Relaxed structures: Fm-3m Rb2O(111) on P63/mmc Na3P(0001)

1 cell of Rb2O(111) on 1 of Na3P(0001), with [01-1] along [11-20]; the film is strained by +3.3% and +3.3% in the plane and −4.0% along its normal. The learned potential PET-MAD placed the film on the substrate, for up to three pairs of terminations. DFT then relaxed up to 6 Å on each side of the interface, with the rest of the substrate held and the rest of the film rigid, and the same atoms of each slab alone.

The interface (18 Na, 5 O, 6 P and 10 Rb atoms), relaxed in r2SCAN+rVV10:
39
Lattice="4.8991 0 0 -2.4495 4.2427 0 0 0 57.6" pbc="T T F"
Na 2.451 1.418 7.207
P -0.002 2.829 8.625
Na 0.001 0 8.691
Na 2.443 1.411 10.138
Na -0.012 2.828 11.528
Na 0 0 13.001
P 2.45 1.414 13.001
Na 0 2.829 14.472
Na 2.45 1.414 15.898
Na 0 0 17.369
P 0 2.829 17.369
Na 2.45 1.414 18.84
Na 0 2.829 20.265
Na 0 0 21.736
P 2.45 1.414 21.736
Na 0 2.829 23.207
Na 2.45 1.414 24.632
Na 0 0 26.103
P 0 2.829 26.103
Na 2.453 1.414 27.567
Na 0.006 2.827 29.01
P 2.459 1.412 30.444
Na -2.439 4.24 30.368
Na 0.013 2.829 32.06
Rb 2.464 1.416 33.707
O 0.014 2.831 34.423
Rb 0.015 0.002 35.326
Rb 0.015 2.834 37.223
O 0.016 0.005 38.121
Rb 2.465 1.419 39.044
Rb 0.015 0.005 40.92
O 2.466 1.419 41.84
Rb 0.016 2.833 42.763
Rb 2.465 1.419 44.638
O 0.016 2.834 45.558
Rb 0.016 0.004 46.474
Rb 0.018 2.835 48.383
O -2.438 4.238 49.285
Rb 2.471 1.422 50.388

The strained slab of Fm-3m Rb2O(111) alone (5 O and 10 Rb atoms), relaxed in r2SCAN+rVV10:
15
Lattice="4.8991 0 0 -2.4495 4.2427 0 0 0 30.24" pbc="T T F"
Rb 2.472 1.428 6.658
O 0.017 2.839 7.696
Rb 0.018 0.01 8.591
Rb 0.019 2.837 10.489
O 0.019 0.007 11.402
Rb 2.468 1.421 12.325
Rb 0.018 0.007 14.2
O 2.468 1.421 15.12
Rb 0.018 2.835 16.043
Rb 2.468 1.421 17.919
O 0.019 2.836 18.839
Rb 0.019 0.006 19.754
Rb 0.021 2.837 21.664
O -2.436 4.24 22.565
Rb 2.474 1.424 23.669
